Relaxed crystal structures

CaBe2N2 (I4/mcm), relaxed in PBEsol:
{"group": "I4/mcm", "cell": {"a": 5.535, "c": 6.728}, "sites": [["Ca", "4a", 0, 0, 0.25], ["Be", "8h", 0.3743, 0.8743, 0], ["N", "8h", 0.1697, 0.6697, 0]]}

Ca2MgTeO6 (P21/c), relaxed in PBEsol:
{"group": "P2_1/n", "cell": {"a": 5.421, "b": 5.565, "c": 7.729, "beta": 90.19}, "sites": [["Ca", "4e", 0.9871, 0.5508, 0.2516], ["Mg", "2d", 0, 0, 0.5], ["Te", "2a", 0, 0, 0], ["O", "4e", 0.093, 0.9682, 0.2405], ["O", "4e", 0.7126, 0.8043, 0.0457], ["O", "4e", 0.1917, 0.7153, 0.9485]]}

Ca2PbHfO6 (P21/c), relaxed in PBEsol:
{"group": "P2_1/n", "cell": {"a": 5.585, "b": 5.805, "c": 8.047, "beta": 90.24}, "sites": [["Ca", "4e", 0.9846, 0.5558, 0.2529], ["Pb", "2d", 0, 0, 0.5], ["Hf", "2a", 0, 0, 0], ["O", "4e", 0.1172, 0.9497, 0.2435], ["O", "4e", 0.6989, 0.8096, 0.0579], ["O", "4e", 0.1874, 0.7049, 0.9344]]}

Ca2PbHfO6 (P21/m), relaxed in PBEsol:
{"group": "P2_1/m", "cell": {"a": 5.815, "b": 8.014, "c": 5.596, "beta": 89.62}, "sites": [["Ca", "2e", 0.5585, 0.25, 0.9785], ["Ca", "2e", 0.0537, 0.25, 0.51], ["Hf", "2a", 0, 0, 0], ["Pb", "2d", 0.5, 0, 0.5], ["O", "2e", 0.955, 0.25, 0.1075], ["O", "2e", 0.4426, 0.25, 0.3704], ["O", "4f", 0.8091, 0.0607, 0.7004], ["O", "4f", 0.7036, 0.9378, 0.1873]]}

Ca2BiScO6 (P21/c), relaxed in r2SCAN:
{"group": "P2_1/n", "cell": {"a": 5.57, "b": 5.769, "c": 8.002, "beta": 89.87}, "sites": [["Ca", "4e", 0.9847, 0.5553, 0.2496], ["Bi", "2d", 0, 0, 0.5], ["Sc", "2a", 0, 0, 0], ["O", "4e", 0.1099, 0.9563, 0.2505], ["O", "4e", 0.6961, 0.7998, 0.0585], ["O", "4e", 0.1967, 0.7, 0.9428]]}
